Relaxed structures from a DFT study of Mg on Al's site next to a vacancy of N in AlN (P63mc)

They can include metastable forms and reference structures, such as a clean host or a free molecule. Learned potentials proposed many of the starting structures, and made any amorphous part.

A periodic cell (Al149MgN149, charge +2), relaxed in HSE06:
299
Lattice="15.5237 0 0 -7.7618 13.4439 0 0 0 14.9044" pbc="T T T"
Al 6.208 1.811 0.001
Al 7.745 4.474 0.001
Al 0.014 7.162 0.023
Al 9.271 7.162 0.01
Al 1.617 9.861 -0.001
Al -3.12 12.589 0.01
Mg -4.864 9.978 0.055
Al -3.113 6.742 0.153
Al -1.186 10.08 0.153
N -0.002 1.795 1.894
N 3.104 1.794 1.893
N 6.212 1.794 1.897
N 9.315 1.792 1.894
N 12.418 1.795 1.893
N -1.555 4.492 1.892
N 1.55 4.483 1.895
N 4.656 4.482 1.895
N 7.762 4.479 1.897
N 10.869 4.492 1.892
N -3.1 7.171 1.914
N -0.003 7.172 1.912
N 3.102 7.172 1.895
N 6.208 7.17 1.892
N 9.314 7.166 1.909
N -1.551 9.855 1.914
N 1.542 9.855 1.892
N 4.654 9.86 1.894
N 7.77 9.853 1.894
N -6.2 12.543 1.894
N -0.008 12.541 1.892
N 3.102 12.547 1.893
N 6.211 12.547 1.891
N -3.101 12.55 1.909
N -4.633 9.845 2.017
Al 1.554 0.896 2.481
Al 4.655 0.908 2.487
Al 7.761 0.904 2.488
Al 10.868 0.896 2.484
Al 13.972 0.893 2.482
Al 0.007 3.58 2.488
Al 3.106 3.585 2.482
Al 6.206 3.587 2.486
Al 9.307 3.582 2.488
Al 12.418 3.579 2.488
Al -1.522 6.261 2.536
Al 1.565 6.266 2.491
Al 4.658 6.273 2.482
Al 7.751 6.27 2.487
Al 10.83 6.266 2.532
Al 0.027 8.943 2.536
Al -3.111 8.966 2.541
Al 3.113 8.96 2.488
Al 6.211 8.962 2.481
Al 9.313 8.958 2.517
Al 7.766 11.649 2.476
Al -4.654 11.655 2.517
Al -1.564 11.687 2.532
Al 1.557 11.655 2.488
Al 4.66 11.652 2.482
N 1.552 0.898 4.377
N 4.658 0.899 4.382
N 7.762 0.894 4.38
N 10.866 0.897 4.378
N 13.97 0.897 4.377
N -0.002 3.588 4.38
N 3.103 3.587 4.378
N 6.209 3.586 4.38
N 9.316 3.586 4.38
N 12.419 3.586 4.38
N -1.555 6.275 4.412
N 1.55 6.275 4.384
N 4.655 6.275 4.378
N 7.76 6.272 4.382
N 10.873 6.277 4.41
N -3.085 8.951 4.425
N -0.002 8.965 4.412
N 3.101 8.963 4.38
N 6.207 8.962 4.377
N 9.311 8.958 4.414
N -1.552 11.644 4.411
N -4.655 11.656 4.414
N 1.552 11.651 4.38
N 4.656 11.652 4.377
N 7.762 11.651 4.376
Al -0.001 1.791 4.964
Al 3.102 1.796 4.965
Al 6.209 1.796 4.968
Al 9.316 1.792 4.968
Al 12.419 1.788 4.967
Al -1.552 4.468 4.98
Al 1.554 4.479 4.97
Al 4.656 4.482 4.966
Al 7.759 4.48 4.968
Al 10.866 4.47 4.978
Al -3.102 7.168 5.018
Al 0.01 7.164 4.99
Al 3.108 7.17 4.97
Al 6.206 7.171 4.965
Al 9.301 7.167 4.984
Al -4.656 9.858 4.982
Al -1.55 9.858 5.018
Al 1.564 9.866 4.98
Al 4.658 9.861 4.964
Al 7.753 9.863 4.969
Al 3.109 12.549 4.967
Al 6.209 12.548 4.962
Al -6.218 12.554 4.969
Al -3.109 12.561 4.984
Al 0.01 12.553 4.978
N -0.003 1.794 6.861
N 3.103 1.795 6.861
N 6.211 1.794 6.863
N 9.315 1.792 6.863
N 12.418 1.793 6.864
N -1.554 4.476 6.871
N 1.551 4.482 6.866
N 4.655 4.482 6.862
N 7.761 4.479 6.863
N 10.867 4.474 6.868
N -3.104 7.177 6.926
N 0.004 7.168 6.878
N 3.104 7.172 6.866
N 6.206 7.171 6.861
N 9.308 7.164 6.874
N -4.649 9.854 6.905
N -1.558 9.855 6.926
N 1.556 9.863 6.871
N 4.654 9.861 6.861
N 7.754 9.863 6.864
N 3.104 12.549 6.864
N 6.206 12.55 6.859
N -6.217 12.553 6.864
N -3.103 12.556 6.874
N 0.006 12.551 6.868
Al 1.55 0.903 7.446
Al 4.656 0.91 7.45
Al 10.867 0.896 7.45
Al 13.97 0.895 7.448
Al 3.105 3.586 7.449
Al 6.207 3.587 7.448
Al 4.657 6.273 7.449
Al 7.749 6.268 7.45
Al 10.848 6.258 7.449
Al 6.202 8.962 7.446
Al 9.294 8.959 7.438
Al -4.664 11.671 7.438
Al -1.548 11.675 7.449
Al 4.658 11.653 7.448
Al 7.754 11.656 7.446
Al 7.763 0.903 7.45
Al 0.004 3.58 7.452
Al 9.309 3.581 7.45
Al 12.418 3.577 7.456
Al -1.537 6.259 7.454
Al 1.562 6.268 7.456
Al -3.111 8.966 7.501
Al 0.021 8.957 7.454
Al 3.111 8.962 7.452
Al 1.558 11.656 7.456
N 1.55 0.907 9.341
N 4.655 0.907 9.344
N 7.762 0.904 9.348
N 10.866 0.897 9.349
N 13.97 0.897 9.346
N 0.004 3.583 9.35
N 3.104 3.588 9.346
N 6.206 3.587 9.344
N 9.308 3.581 9.348
N -1.534 6.256 9.349
N 4.655 6.273 9.346
N 7.752 6.27 9.344
N 10.847 6.253 9.342
N 0.024 8.955 9.349
N 3.108 8.961 9.35
N 6.199 8.959 9.342
N 9.286 8.956 9.335
N -4.665 11.679 9.335
N -1.545 11.679 9.342
N 4.656 11.652 9.346
N 7.757 11.654 9.342
N 12.418 3.584 9.355
N 1.556 6.272 9.353
N 1.553 11.653 9.355
N -3.11 8.966 9.521
Al -0.002 1.791 9.931
Al 3.102 1.799 9.932
Al 6.207 1.801 9.93
Al 9.315 1.792 9.931
Al 12.419 1.787 9.934
Al -1.544 4.459 9.936
Al 1.557 4.478 9.934
Al 4.656 4.482 9.931
Al 7.754 4.479 9.93
Al 10.855 4.459 9.934
Al -3.109 7.069 9.876
Al 0.014 7.162 9.935
Al 3.11 7.168 9.934
Al 6.203 7.169 9.932
Al 9.295 7.161 9.923
Al -4.758 9.917 9.886
Al -1.467 9.913 9.876
Al 1.576 9.863 9.936
Al 4.658 9.861 9.931
Al 7.734 9.864 9.925
Al 6.206 12.55 9.933
Al -6.228 12.569 9.925
Al -3.107 12.569 9.923
Al 0.013 12.569 9.934
Al 3.11 12.55 9.934
Al -3.116 8.969 11.698
N -0.004 1.795 11.827
N 3.104 1.794 11.83
N 6.209 1.796 11.827
N 9.316 1.792 11.828
N 12.418 1.793 11.834
N -1.553 4.482 11.838
N 1.551 4.484 11.833
N 4.655 4.483 11.829
N 7.759 4.479 11.827
N 10.864 4.479 11.836
N -3.109 7.146 11.811
N -0.006 7.173 11.839
N 3.101 7.17 11.833
N 6.207 7.17 11.83
N 9.312 7.159 11.813
N -4.691 9.878 11.821
N -1.533 9.874 11.811
N 1.551 9.859 11.838
N 4.653 9.861 11.827
N 7.749 9.863 11.815
N 3.104 12.548 11.834
N 6.207 12.549 11.831
N -6.219 12.557 11.815
N -3.096 12.555 11.813
N 0.001 12.551 11.836
Al 1.549 0.902 12.414
Al 4.658 0.907 12.416
Al 7.76 0.908 12.407
Al 10.866 0.896 12.414
Al 13.972 0.895 12.415
Al 0.007 3.579 12.409
Al 3.107 3.586 12.415
Al 6.205 3.588 12.414
Al 9.303 3.581 12.407
Al 12.417 3.579 12.412
Al -1.547 6.269 12.399
Al 1.558 6.271 12.418
Al 4.657 6.272 12.415
Al 7.753 6.268 12.416
Al 10.847 6.269 12.396
Al 9.278 8.944 12.412
Al 0.007 8.961 12.399
Al 3.113 8.959 12.409
Al 6.203 8.962 12.414
Al -4.66 11.692 12.412
Al -1.558 11.671 12.396
Al 1.556 11.656 12.412
Al 4.659 11.651 12.415
Al 7.761 11.652 12.412
N 1.545 0.921 14.311
N 4.671 0.92 14.315
N 7.762 0.917 14.308
N 10.864 0.898 14.315
N 13.971 0.898 14.315
N 0.012 3.582 14.309
N 3.105 3.592 14.313
N 6.204 3.588 14.312
N 9.297 3.575 14.308
N 12.417 3.593 14.321
N 7.748 6.249 14.315
N -1.543 6.268 14.311
N 1.544 6.279 14.32
N 4.652 6.27 14.313
N 10.848 6.259 14.308
N 9.207 8.881 14.265
N 0.009 8.958 14.311
N 3.114 8.954 14.309
N 6.184 8.956 14.311
N 1.544 11.649 14.321
N 7.771 11.646 14.315
N -1.549 11.675 14.308
N 4.656 11.651 14.315
N -4.64 11.785 14.265
Al 0 1.79 14.903
Al 3.106 1.801 14.898
Al 9.315 1.792 14.902
Al 12.42 1.782 14.903
Al -1.522 4.424 14.903
Al 10.829 4.425 14.902
Al 1.562 4.48 14.903
Al 4.656 4.482 14.901
Al 3.111 7.163 14.903
Al 6.202 7.165 14.898
Al 7.732 9.841 14.892
Al 4.66 9.86 14.903
Al 6.215 12.545 14.899
Al -6.209 12.582 14.892
Al 0.03 12.608 14.902
Al 3.114 12.552 14.903

A periodic cell (Al149MgN149, charge +1, net moment 1 μB), relaxed in HSE06:
299
Lattice="15.5237 0 0 -7.7618 13.4439 0 0 0 14.9044" pbc="T T T"
Al -0.003 1.793 0.001
Al 6.211 1.803 0.003
Al 9.315 1.792 0
Al 12.419 1.787 0
Al -1.543 4.455 0.004
Al 1.556 4.479 0
Al 4.657 4.481 -0.001
Al 7.753 4.474 0.003
Al 10.854 4.459 0.003
Al 0.011 7.163 0.014
Al 3.108 7.167 0
Al 9.28 7.167 0.006
Mg -4.726 9.898 0.005
Al 1.58 9.863 0.004
Al 4.655 9.86 0.001
Al -3.12 12.578 0.006
Al 0.013 12.569 0.004
Al 3.109 12.55 0
Al -3.101 6.989 0.069
Al -1.394 9.946 0.069
N -0.002 1.795 1.897
N 3.105 1.793 1.895
N 6.212 1.794 1.9
N 9.315 1.792 1.897
N 12.418 1.794 1.896
N -1.553 4.487 1.898
N 1.551 4.482 1.897
N 4.657 4.481 1.896
N 7.762 4.478 1.9
N 10.868 4.487 1.898
N -3.1 7.171 1.907
N -0.002 7.171 1.905
N 3.103 7.171 1.897
N 6.209 7.169 1.895
N 9.314 7.165 1.905
N -1.551 9.854 1.907
N 1.547 9.856 1.898
N 4.654 9.859 1.897
N 7.765 9.855 1.898
N -6.205 12.546 1.898
N -0.004 12.544 1.898
N 3.103 12.547 1.896
N 6.21 12.547 1.895
N -3.101 12.55 1.905
N -4.639 9.848 2.014
Al 1.553 0.894 2.481
Al 4.656 0.902 2.486
Al 7.761 0.9 2.487
Al 10.867 0.896 2.485
Al 13.972 0.894 2.483
Al 0.004 3.582 2.487
Al 3.106 3.584 2.483
Al 6.208 3.586 2.486
Al 9.31 3.583 2.487
Al 12.418 3.582 2.488
Al -1.537 6.265 2.512
Al 1.56 6.269 2.489
Al 4.658 6.273 2.483
Al 7.756 6.272 2.486
Al 10.847 6.27 2.508
Al -3.112 8.966 2.528
Al 0.015 8.953 2.512
Al 3.109 8.961 2.487
Al 6.211 8.963 2.481
Al 9.318 8.963 2.503
Al -4.656 11.648 2.503
Al 7.766 11.649 2.479
Al -1.559 11.669 2.508
Al 1.555 11.653 2.488
Al 4.659 11.652 2.483
N 1.551 0.899 4.38
N 4.658 0.899 4.383
N 7.762 0.895 4.382
N 10.866 0.896 4.381
N 13.97 0.897 4.379
N -0.001 3.587 4.382
N 3.104 3.586 4.38
N 6.209 3.585 4.382
N 9.315 3.585 4.382
N 12.419 3.585 4.382
N -1.554 6.273 4.399
N 1.551 6.274 4.384
N 4.655 6.274 4.38
N 7.76 6.271 4.383
N 10.872 6.276 4.398
N -3.087 8.952 4.418
N 0 8.963 4.399
N 3.103 8.962 4.382
N 6.206 8.962 4.38
N 9.307 8.957 4.406
N -1.552 11.645 4.398
N -4.656 11.66 4.406
N 1.552 11.651 4.382
N 4.656 11.652 4.379
N 7.761 11.651 4.379
Al -0.001 1.791 4.965
Al 3.103 1.794 4.966
Al 6.21 1.795 4.968
Al 9.315 1.792 4.968
Al 12.419 1.79 4.968
Al -1.552 4.473 4.974
Al 1.554 4.479 4.969
Al 4.656 4.482 4.967
Al 7.76 4.48 4.968
Al 10.866 4.475 4.972
Al -3.102 7.167 5
Al 0.006 7.167 4.98
Al 3.107 7.17 4.969
Al 6.207 7.17 4.966
Al 9.306 7.168 4.976
Al -4.657 9.859 4.966
Al -1.549 9.858 5
Al 1.559 9.862 4.974
Al 4.657 9.86 4.965
Al 7.755 9.861 4.968
Al 3.107 12.549 4.968
Al 6.209 12.548 4.964
Al -6.214 12.552 4.968
Al -3.107 12.555 4.976
Al 0.005 12.55 4.972
N -0.003 1.793 6.863
N 3.103 1.794 6.863
N 6.211 1.793 6.865
N 9.315 1.792 6.865
N 12.418 1.792 6.865
N -1.553 4.478 6.869
N 1.552 4.481 6.866
N 4.656 4.482 6.864
N 7.761 4.479 6.865
N 10.867 4.476 6.867
N -3.104 7.172 6.904
N 0.003 7.168 6.873
N 3.104 7.171 6.866
N 6.207 7.17 6.863
N 9.311 7.165 6.871
N -4.652 9.856 6.885
N -1.554 9.857 6.904
N 1.555 9.861 6.869
N 4.655 9.86 6.863
N 7.756 9.861 6.865
N 0.004 12.55 6.867
N 3.104 12.548 6.865
N 6.206 12.549 6.861
N -6.215 12.551 6.865
N -3.102 12.553 6.871
Al 1.55 0.9 7.447
Al 4.656 0.905 7.449
Al 13.971 0.895 7.449
Al 6.208 3.586 7.45
Al 7.754 6.27 7.449
Al 10.855 6.263 7.449
Al 6.205 8.962 7.447
Al 9.303 8.961 7.439
Al -4.662 11.662 7.439
Al -1.549 11.666 7.449
Al 4.657 11.652 7.449
Al 7.756 11.654 7.447
Al 7.762 0.9 7.451
Al 10.867 0.896 7.451
Al 0.002 3.581 7.451
Al 3.105 3.585 7.451
Al 9.311 3.582 7.451
Al 12.418 3.58 7.454
Al -1.543 6.264 7.452
Al 1.559 6.27 7.454
Al 4.657 6.273 7.451
Al -3.11 8.965 7.478
Al 0.013 8.959 7.452
Al 3.109 8.962 7.451
Al 1.556 11.654 7.454
N 1.551 0.904 9.344
N 4.656 0.904 9.345
N 7.762 0.9 9.349
N 10.866 0.896 9.35
N 13.97 0.897 9.348
N 0.002 3.584 9.35
N 3.105 3.586 9.348
N 6.207 3.586 9.347
N 9.311 3.583 9.349
N 4.656 6.273 9.348
N 7.755 6.271 9.345
N 10.856 6.261 9.345
N 3.106 8.961 9.35
N 6.202 8.96 9.344
N 9.299 8.959 9.34
N -4.662 11.666 9.34
N -1.547 11.667 9.345
N 4.656 11.652 9.348
N 7.757 11.654 9.342
N 12.418 3.584 9.353
N -1.541 6.263 9.35
N 1.555 6.272 9.352
N -3.109 8.965 9.445
N 0.014 8.958 9.35
N 1.552 11.652 9.353
Al -0.001 1.791 9.933
Al 3.103 1.796 9.934
Al 6.208 1.797 9.933
Al 9.314 1.792 9.934
Al 12.419 1.789 9.935
Al -1.548 4.467 9.935
Al 1.555 4.478 9.935
Al 4.656 4.481 9.934
Al 7.757 4.48 9.933
Al 10.86 4.468 9.935
Al -3.108 7.113 9.889
Al 0.01 7.164 9.933
Al 3.108 7.169 9.935
Al 6.205 7.17 9.934
Al 9.301 7.164 9.924
Al -4.714 9.892 9.901
Al -1.505 9.889 9.889
Al 1.567 9.862 9.935
Al 4.657 9.86 9.933
Al 7.744 9.863 9.927
Al 3.108 12.549 9.935
Al 6.207 12.549 9.934
Al -6.222 12.56 9.927
Al -3.106 12.561 9.924
Al 0.008 12.56 9.935
N -0.004 1.795 11.83
N 3.103 1.793 11.832
N 6.211 1.795 11.83
N 9.315 1.792 11.833
N 12.418 1.793 11.834
N -1.554 4.481 11.836
N 1.551 4.482 11.834
N 4.656 4.482 11.832
N 7.76 4.479 11.83
N 10.866 4.48 11.836
N -3.106 7.146 11.819
N -0.002 7.171 11.835
N 3.103 7.171 11.834
N 6.208 7.171 11.832
N 9.313 7.16 11.815
N -4.684 9.874 11.835
N -1.532 9.871 11.819
N 1.552 9.859 11.836
N 4.653 9.861 11.83
N 7.75 9.863 11.817
N 0 12.549 11.836
N 3.103 12.548 11.834
N 6.207 12.549 11.832
N -6.22 12.555 11.817
N -3.097 12.554 11.815
Al -3.11 8.965 11.952
Al 1.548 0.9 12.419
Al 4.658 0.904 12.419
Al 7.761 0.903 12.416
Al 10.866 0.896 12.418
Al 13.971 0.895 12.419
Al 0.003 3.581 12.417
Al 3.106 3.585 12.419
Al 6.207 3.586 12.418
Al 9.308 3.582 12.416
Al 12.417 3.581 12.418
Al -1.541 6.265 12.409
Al 1.558 6.27 12.419
Al 4.658 6.273 12.419
Al 7.755 6.269 12.419
Al 10.847 6.268 12.409
Al 9.277 8.945 12.423
Al 0.013 8.957 12.409
Al 3.11 8.962 12.417
Al 6.204 8.964 12.419
Al -4.661 11.692 12.423
Al -1.557 11.671 12.409
Al 1.555 11.655 12.418
Al 4.658 11.652 12.419
Al 7.76 11.652 12.417
N 1.543 0.916 14.315
N 4.671 0.917 14.316
N 7.761 0.901 14.316
N 10.865 0.897 14.317
N 13.969 0.898 14.317
N 0.001 3.589 14.315
N 3.104 3.589 14.316
N 6.208 3.586 14.316
N 9.31 3.583 14.316
N 12.417 3.589 14.32
N -1.546 6.274 14.312
N 1.548 6.276 14.318
N 4.653 6.272 14.316
N 7.75 6.251 14.316
N 10.863 6.278 14.313
N 9.217 8.891 14.272
N 0.003 8.957 14.312
N 3.102 8.959 14.315
N 6.187 8.96 14.315
N 7.765 11.649 14.316
N -1.558 11.652 14.313
N 1.548 11.65 14.32
N 4.655 11.652 14.317
N -4.644 11.771 14.272
Al 3.104 1.796 14.9
Al 6.206 7.168 14.9
Al 7.749 9.846 14.898
Al 6.213 12.545 14.902
Al -6.205 12.565 14.898

A periodic cell (Al149MgN149), relaxed in HSE06:
299
Lattice="15.5237 0 0 -7.7618 13.4439 0 0 0 14.9044" pbc="T T T"
Al -0.005 1.797 0.002
Al 6.212 1.799 0.003
Al 9.314 1.792 0
Al 12.417 1.792 0
Al -1.552 4.475 0.002
Al 1.554 4.479 0
Al 4.658 4.481 -0.001
Al 7.757 4.475 0.003
Al 10.866 4.483 0.001
Al 0.009 7.164 0.003
Al 3.107 7.169 0
Al 9.288 7.169 0
Al 1.557 9.861 0.002
Al 4.65 9.86 0.002
Al -0.002 12.547 0.001
Al 3.104 12.549 0
Al 6.212 12.546 -0.001
Al -3.117 12.57 0
N -0.003 1.796 1.9
N 3.104 1.793 1.897
N 6.211 1.794 1.901
N 9.314 1.792 1.898
N 12.417 1.795 1.898
N -1.554 4.485 1.898
N 1.551 4.482 1.898
N 4.657 4.481 1.898
N 7.761 4.479 1.901
N 10.867 4.486 1.897
N -3.101 7.181 1.883
N 0.001 7.169 1.898
N 3.103 7.17 1.898
N 6.208 7.17 1.897
N 9.311 7.166 1.901
N -1.56 9.85 1.883
N 1.548 9.858 1.898
N 4.652 9.86 1.9
N 7.759 9.858 1.9
N -6.21 12.55 1.9
N -0.004 12.544 1.897
N 3.102 12.548 1.898
N 6.208 12.548 1.898
N -3.103 12.552 1.901
N -4.646 9.852 2.01
Al 1.551 0.895 2.482
Al 4.656 0.897 2.485
Al 7.76 0.896 2.484
Al 10.866 0.896 2.484
Al 13.97 0.896 2.483
Al 0 3.585 2.485
Al 3.105 3.584 2.483
Al 6.209 3.585 2.486
Al 9.313 3.586 2.484
Al 12.418 3.586 2.485
Al -1.55 6.275 2.487
Al 1.555 6.272 2.486
Al 4.658 6.274 2.483
Al 7.76 6.273 2.485
Al 10.86 6.28 2.483
Al -3.113 8.967 2.514
Al 0 8.959 2.487
Al 3.104 8.962 2.485
Al 6.21 8.964 2.482
Al 9.319 8.965 2.492
Al -4.657 11.645 2.492
Al 7.765 11.649 2.481
Al -1.561 11.653 2.483
Al 1.551 11.652 2.485
Al 4.657 11.652 2.483
N 1.55 0.9 4.382
N 4.658 0.898 4.384
N 7.762 0.895 4.382
N 10.866 0.896 4.382
N 13.969 0.897 4.381
N -0.001 3.587 4.382
N 3.104 3.586 4.381
N 6.209 3.585 4.383
N 9.315 3.585 4.382
N 12.419 3.586 4.382
N -1.554 6.274 4.383
N 1.551 6.274 4.383
N 4.655 6.274 4.381
N 7.76 6.271 4.384
N 10.87 6.276 4.382
N -3.089 8.953 4.408
N -0.001 8.963 4.383
N 3.102 8.962 4.382
N 6.205 8.962 4.382
N 9.303 8.956 4.398
N -1.553 11.646 4.382
N -4.657 11.664 4.398
N 1.551 11.651 4.382
N 4.655 11.652 4.381
N 7.761 11.652 4.383
Al -0.001 1.793 4.966
Al 3.103 1.793 4.966
Al 6.209 1.793 4.968
Al 9.314 1.792 4.968
Al 12.418 1.792 4.968
Al -1.553 4.48 4.969
Al 1.552 4.481 4.968
Al 4.656 4.481 4.967
Al 7.761 4.481 4.968
Al 10.866 4.482 4.967
Al -3.103 7.167 4.982
Al 0 7.17 4.97
Al 3.105 7.17 4.968
Al 6.208 7.17 4.966
Al 9.311 7.169 4.971
Al -4.659 9.86 4.95
Al -1.549 9.858 4.982
Al 1.553 9.859 4.969
Al 4.656 9.859 4.966
Al 7.758 9.858 4.97
Al -3.106 12.55 4.971
Al -0.001 12.547 4.967
Al 3.104 12.548 4.968
Al 6.209 12.547 4.965
Al -6.211 12.55 4.97
N -0.002 1.793 6.865
N 3.104 1.793 6.864
N 6.21 1.793 6.865
N 9.314 1.792 6.866
N 12.418 1.793 6.866
N -1.553 4.481 6.867
N 1.552 4.481 6.866
N 4.656 4.481 6.865
N 7.762 4.48 6.865
N 10.866 4.481 6.866
N -3.104 7.167 6.879
N 0 7.17 6.869
N 3.104 7.17 6.866
N 6.208 7.17 6.864
N 9.315 7.167 6.871
N -4.656 9.858 6.862
N -1.55 9.859 6.879
N 1.552 9.859 6.867
N 4.655 9.859 6.865
N 7.759 9.859 6.869
N -6.212 12.549 6.869
N -3.102 12.548 6.871
N 0 12.548 6.866
N 3.103 12.548 6.866
N 6.207 12.549 6.863
Al 1.552 0.897 7.45
Al 4.656 0.898 7.45
Al 7.759 6.273 7.45
Al 6.208 8.962 7.45
Al 9.315 8.965 7.448
Al -4.659 11.649 7.448
Al 7.759 11.653 7.449
Al 7.761 0.897 7.451
Al 10.866 0.896 7.452
Al 13.971 0.896 7.451
Al 0 3.584 7.451
Al 3.105 3.584 7.451
Al 6.209 3.585 7.451
Al 9.313 3.584 7.451
Al 12.418 3.584 7.452
Al -1.551 6.271 7.455
Al 1.554 6.272 7.452
Al 4.657 6.273 7.451
Al 10.864 6.271 7.454
Al -3.109 8.965 7.453
Al 0.002 8.962 7.455
Al 3.106 8.962 7.451
Al -1.551 11.654 7.454
Al 1.552 11.652 7.452
Al 4.657 11.652 7.451
N 1.552 0.899 9.346
N 4.657 0.899 9.346
N 7.762 0.896 9.349
N 13.97 0.897 9.349
N 0 3.585 9.349
N 3.105 3.585 9.349
N 6.209 3.585 9.348
N 9.314 3.585 9.349
N 1.554 6.273 9.35
N 4.657 6.273 9.349
N 7.759 6.272 9.346
N 3.104 8.962 9.349
N 6.207 8.961 9.346
N 4.656 11.652 9.349
N 7.758 11.653 9.344
N 10.866 0.896 9.35
N 12.418 3.585 9.351
N -1.551 6.273 9.355
N 10.868 6.271 9.352
N -3.107 8.963 9.364
N 0.002 8.961 9.355
N 9.316 8.964 9.351
N -4.658 11.648 9.351
N -1.55 11.651 9.352
N 1.552 11.651 9.351
Al 0 1.791 9.935
Al 3.104 1.792 9.936
Al 6.209 1.793 9.935
Al 9.314 1.792 9.936
Al 12.419 1.791 9.936
Al -1.552 4.477 9.935
Al 1.553 4.479 9.935
Al 4.657 4.481 9.936
Al 7.76 4.481 9.935
Al 10.865 4.479 9.937
Al -3.105 7.165 9.926
Al 0.004 7.167 9.935
Al 3.107 7.17 9.935
Al 6.209 7.17 9.936
Al 9.31 7.168 9.93
Al -4.663 9.862 9.945
Al -1.548 9.862 9.926
Al 1.556 9.86 9.935
Al 4.658 9.859 9.935
Al 7.758 9.861 9.93
Al -6.214 12.549 9.93
Al 0.001 12.55 9.937
Al 3.106 12.548 9.936
Al 6.209 12.547 9.936
Al -3.105 12.551 9.93
N -0.003 1.794 11.832
N 3.104 1.792 11.834
N 6.211 1.794 11.831
N 9.314 1.792 11.834
N 12.418 1.793 11.834
N -1.553 4.48 11.834
N 1.552 4.48 11.834
N 4.657 4.481 11.833
N 7.761 4.479 11.831
N 10.867 4.482 11.836
N -3.101 7.165 11.841
N 0.003 7.168 11.833
N 3.105 7.17 11.833
N 6.209 7.171 11.834
N 9.312 7.16 11.819
N -1.547 9.858 11.841
N 1.553 9.859 11.834
N 4.654 9.86 11.832
N 7.754 9.863 11.82
N 0 12.546 11.836
N 3.103 12.548 11.834
N 6.207 12.549 11.833
N -6.217 12.552 11.82
N -3.097 12.554 11.819
N -4.653 9.856 11.87
Al 1.55 0.895 12.422
Al 4.658 0.899 12.421
Al 7.76 0.898 12.419
Al 10.866 0.896 12.42
Al 13.971 0.895 12.42
Al 0.001 3.582 12.42
Al 3.106 3.583 12.421
Al 6.209 3.585 12.42
Al 9.312 3.585 12.419
Al 12.418 3.583 12.42
Al -1.543 6.267 12.414
Al 1.558 6.27 12.419
Al 4.659 6.273 12.421
Al 7.76 6.271 12.421
Al 10.856 6.274 12.415
Al 9.288 8.948 12.43
Al -3.092 8.955 12.36
Al 0.011 8.957 12.414
Al 3.107 8.962 12.42
Al 6.208 8.965 12.422
Al -4.658 11.68 12.43
Al -1.558 11.66 12.415
Al 1.553 11.652 12.42
Al 4.657 11.651 12.42
Al 7.763 11.65 12.42
N 1.541 0.916 14.318
N 4.67 0.918 14.317
N 7.761 0.894 14.319
N 10.865 0.897 14.318
N 13.968 0.898 14.319
N -0.003 3.591 14.318
N 3.104 3.588 14.318
N 6.209 3.585 14.318
N 9.316 3.586 14.319
N 12.418 3.589 14.319
N -1.545 6.275 14.313
N 1.553 6.273 14.317
N 4.654 6.272 14.318
N 7.749 6.251 14.317
N 10.871 6.29 14.315
N 9.215 8.895 14.279
N 0.002 8.955 14.313
N 3.098 8.962 14.318
N 6.186 8.962 14.318
N -1.564 11.639 14.315
N 1.548 11.65 14.319
N 4.653 11.653 14.319
N 7.761 11.651 14.317
N -4.649 11.77 14.279
Al 3.104 1.793 14.901
Al -3.09 7.147 14.902
Al 6.208 7.17 14.901
Al 7.755 9.847 14.9
Mg -4.663 9.862 14.884
Al -1.525 9.857 14.902
Al -6.203 12.559 14.9
